Relaxed point defects in AgRhS2 (P21/m)

Each is one defect in a periodic cell, named by the atoms that it adds and removes. Nearby atoms may have rearranged, and its site needn't be the most stable one. Unless it was free, the lattice is the bulk crystal's, which may come from another functional.

Rh in place of one Ag atom (Ag15Rh17S32, charge +3, atomic moments summing to 0.9 μB), loosely relaxed in r2SCAN:
64
Lattice="-4.0848 7.0674 -7.1412 -4.0848 -7.0674 -7.1412 -12.2536 0 0.0045" pbc="T T T"
S -18.898 0.867 -12.077
S -15.812 -0.9 -11.913
S -9.69 -0.863 -11.942
S -12.808 0.886 -11.907
Rh -10.711 -2.654 -10.753
Rh -16.87 0.904 -10.772
Rh -16.836 -2.658 -10.696
Rh -13.801 -0.889 -10.68
Rh -7.661 -0.822 -10.722
Rh -10.73 0.873 -10.738
Rh -7.637 2.583 -10.668
Rh -13.815 2.676 -10.699
S -11.718 -4.42 -9.526
S -5.578 -4.425 -9.496
S -14.811 -2.672 -9.48
S -8.69 -2.619 -9.528
S -11.734 -0.894 -9.519
S -5.604 -0.846 -9.525
S -14.848 0.899 -9.522
S -8.746 0.876 -9.489
S -5.587 2.639 -9.505
S -11.74 2.661 -9.526
S -14.819 4.449 -9.487
S -8.703 4.392 -9.545
Ag -11.698 -4.437 -7.16
Ag -11.589 -0.88 -7.15
Ag -5.537 -0.647 -7.159
Ag -8.912 4.346 -7.152
Ag -5.23 6.401 -7.151
Ag -8.892 -6.204 -7.14
Rh -15.066 -6.004 -7.136
Ag -5.282 -4.636 -7.137
Ag -14.788 -3.142 -7.127
Ag -8.905 -2.508 -7.143
Ag -8.853 0.865 -7.126
Ag -14.991 0.96 -7.135
Ag -5.408 2.527 -7.143
Ag -11.604 2.656 -7.148
Ag -14.909 4.53 -7.115
Ag -11.613 6.168 -7.15
S -5.585 -4.452 -4.778
S -11.729 -4.409 -4.795
S -14.796 -2.719 -4.765
S -8.717 -2.611 -4.752
S -11.726 -0.895 -4.78
S -5.58 -0.874 -4.795
S -14.809 0.88 -4.752
S -8.664 0.884 -4.768
S -11.727 2.642 -4.77
S -5.564 2.647 -4.78
S -8.714 4.405 -4.764
S -14.813 4.439 -4.741
Rh -12.756 -2.66 -3.578
Rh -6.635 -2.643 -3.616
Rh -3.557 -0.91 -3.567
Rh -12.731 0.86 -3.567
Rh -6.597 0.887 -3.595
Rh -9.724 -0.838 -3.543
Rh -9.709 2.616 -3.53
Rh -3.551 2.653 -3.549
S -7.636 -0.88 -2.385
S -1.494 -0.887 -2.364
S -4.585 0.874 -2.369
S -10.776 0.945 -2.212

Rh in place of one Ag atom (Ag15Rh17S32, charge +1, atomic moments summing to 2.7 μB), relaxed in r2SCAN:
64
Lattice="-4.0848 7.0674 -7.1412 -4.0848 -7.0674 -7.1412 -12.2536 0 0.0045" pbc="T T T"
S -18.912 0.903 -12.025
S -15.82 -0.895 -11.91
S -9.673 -0.861 -11.934
S -12.805 0.882 -11.908
Rh -10.714 -2.646 -10.75
Rh -16.837 -2.656 -10.701
Rh -13.803 -0.887 -10.679
Rh -7.655 -0.861 -10.701
Rh -16.863 0.884 -10.741
Rh -10.722 0.884 -10.737
Rh -7.651 2.631 -10.689
Rh -13.808 2.662 -10.692
S -11.731 -4.411 -9.53
S -5.581 -4.429 -9.501
S -14.81 -2.682 -9.481
S -8.7 -2.631 -9.522
S -11.729 -0.887 -9.521
S -5.603 -0.862 -9.509
S -14.842 0.897 -9.506
S -8.717 0.881 -9.505
S -5.596 2.641 -9.51
S -11.732 2.662 -9.526
S -14.818 4.441 -9.49
S -8.708 4.416 -9.526
Ag -11.754 -4.448 -7.154
Ag -11.578 -0.89 -7.15
Ag -11.601 2.669 -7.152
Ag -5.212 6.419 -7.152
Ag -8.894 -6.204 -7.136
Rh -14.951 -6.108 -7.138
Ag -5.235 -4.673 -7.143
Ag -14.767 -3.19 -7.126
Ag -8.9 -2.563 -7.144
Ag -5.548 -0.662 -7.15
Ag -8.829 0.846 -7.138
Ag -14.985 0.96 -7.131
Ag -5.442 2.52 -7.146
Ag -8.925 4.415 -7.148
Ag -14.887 4.584 -7.12
Ag -11.686 6.209 -7.146
S -11.739 -4.416 -4.779
S -5.584 -4.436 -4.787
S -14.799 -2.69 -4.768
S -8.712 -2.635 -4.766
S -11.724 -0.888 -4.779
S -5.592 -0.867 -4.789
S -14.812 0.887 -4.758
S -8.681 0.88 -4.773
S -5.58 2.643 -4.781
S -11.73 2.657 -4.78
S -8.713 4.421 -4.771
S -14.807 4.432 -4.749
Rh -12.759 -2.651 -3.574
Rh -6.635 -2.647 -3.612
Rh -3.565 -0.887 -3.565
Rh -12.746 0.885 -3.588
Rh -6.618 0.886 -3.586
Rh -9.711 2.644 -3.561
Rh -3.562 2.653 -3.55
Rh -9.716 -0.861 -3.547
S -7.644 -0.881 -2.38
S -1.499 -0.87 -2.371
S -4.603 0.881 -2.364
S -10.74 0.896 -2.252
